Relaxed structures: Ge/Si0.6875Ge0.3125 on Si0.03Ge0.97(001)

Each layer is strained to the substrate's lattice, and an alloy is one quasirandom cell.

Bulk Si0.6875Ge0.3125, strained in its (001) plane (10 Ge and 22 Si atoms), relaxed in r2SCAN+rVV10:
32
Lattice="7.9818 0 0 0 7.9818 0 0 0 10.7603" pbc="T T T"
Si 0.029 3.992 0.629
Si 3.961 3.995 0.634
Si 0.004 0 0.664
Ge 3.987 7.977 0.67
Si 6.019 0.003 1.989
Si 1.994 4.013 1.985
Ge 5.987 3.987 1.963
Si 1.962 7.96 2.009
Si 1.965 5.987 3.331
Ge 1.99 1.995 3.352
Ge 5.992 1.968 3.375
Ge 6.018 6.012 3.352
Si 0.005 2.013 4.728
Si 3.986 1.958 4.722
Si 0.03 5.969 4.707
Ge 3.961 6.023 4.701
Si 0.005 3.993 6.027
Ge 3.987 3.967 6.046
Si 3.983 0.022 6.096
Ge 0.008 7.979 6.075
Si 2.017 0.005 7.435
Si 5.966 0.001 7.43
Ge 1.962 3.987 7.429
Ge 6.021 3.991 7.423
Si 1.989 1.97 8.769
Si 5.993 1.974 8.775
Si 1.993 6.013 8.762
Si 5.989 6.009 8.767
Si 0.008 1.981 10.093
Si 3.983 2.013 10.074
Si 0.004 6.002 10.086
Si 3.987 5.97 10.067

A superlattice of the two layers (64 Ge and 32 Si atoms), relaxed in r2SCAN:
96
Lattice="7.9818 0 0 0 7.9818 0 0 0 33.1074" pbc="T T T"
Ge 3.981 0.023 0.709
Ge 0.006 3.994 0.69
Ge 3.987 3.971 0.701
Ge 0.011 7.979 0.686
Ge 1.99 0.005 2.126
Ge 5.993 -0.001 2.107
Ge 1.995 3.987 2.119
Ge 5.989 3.993 2.109
Ge 1.993 1.998 3.537
Ge 5.99 1.996 3.525
Ge 1.996 5.986 3.53
Ge 5.987 5.987 3.526
Ge 3.993 1.996 4.942
Ge 7.98 1.996 4.948
Ge 0 5.987 4.944
Ge 3.992 5.986 4.943
Ge 3.992 0 6.357
Ge 7.981 -0.001 6.36
Ge 3.993 3.991 6.358
Ge 7.98 3.993 6.36
Ge 1.996 0 7.773
Ge 5.986 0 7.774
Ge 1.996 3.991 7.773
Ge 5.986 3.992 7.774
Ge 1.996 1.995 9.188
Ge 5.986 1.996 9.187
Ge 1.996 5.987 9.188
Ge 5.986 5.987 9.187
Ge 3.992 1.995 10.603
Ge 7.981 1.995 10.601
Ge 3.992 5.987 10.603
Ge 7.98 5.988 10.601
Ge 3.993 0 12.018
Ge 7.98 0.001 12.017
Ge 3.991 3.991 12.018
Ge 7.981 3.99 12.013
Ge 1.995 0 13.425
Ge 5.987 0.001 13.438
Ge 1.992 3.991 13.426
Ge 5.989 3.99 13.43
Ge 1.992 1.994 14.835
Ge 1.99 5.987 14.837
Ge 5.991 5.981 14.847
Ge 5.989 2 14.854
Ge 3.986 5.965 16.25
Ge 0.01 1.996 16.27
Ge 3.98 2.016 16.258
Ge 0.004 5.986 16.271
Si 0.005 0.001 17.634
Si 0.029 3.989 17.627
Si 3.959 3.995 17.628
Ge 3.985 7.977 17.656
Ge 5.985 3.985 18.947
Si 6.024 0.003 18.962
Si 1.994 4.011 18.969
Si 1.956 7.96 18.983
Ge 1.99 1.992 20.331
Si 1.964 5.988 20.307
Ge 6.019 6.013 20.328
Ge 5.992 1.965 20.352
Si 0.005 2.011 21.705
Si 3.986 1.956 21.698
Si 0.029 5.97 21.683
Ge 3.961 6.025 21.676
Si 0.005 3.993 23.001
Ge 3.987 3.967 23.019
Si 3.984 0.022 23.071
Ge 0.009 7.979 23.052
Si 2.018 0.004 24.408
Si 5.965 0.001 24.403
Ge 1.962 3.986 24.401
Ge 6.02 3.991 24.395
Si 1.989 1.969 25.74
Si 5.993 1.973 25.744
Si 1.993 6.013 25.732
Si 5.988 6.009 25.737
Si 3.983 2.013 27.042
Si 3.987 5.969 27.034
Si 0.008 1.979 27.06
Si 0.004 6.003 27.052
Si 0.028 3.991 28.347
Si 0.004 -0.001 28.392
Si 3.961 3.995 28.358
Ge 3.987 7.977 28.396
Si 6.018 0.004 29.717
Si 1.99 4.012 29.7
Ge 5.99 3.986 29.68
Si 1.963 7.96 29.736
Si 1.963 5.98 31.049
Ge 1.989 2.001 31.074
Ge 5.993 1.974 31.098
Ge 6.021 6.005 31.071
Si 0.006 2 32.449
Si 3.985 1.991 32.439
Si 0.031 5.982 32.427
Ge 3.96 5.992 32.414
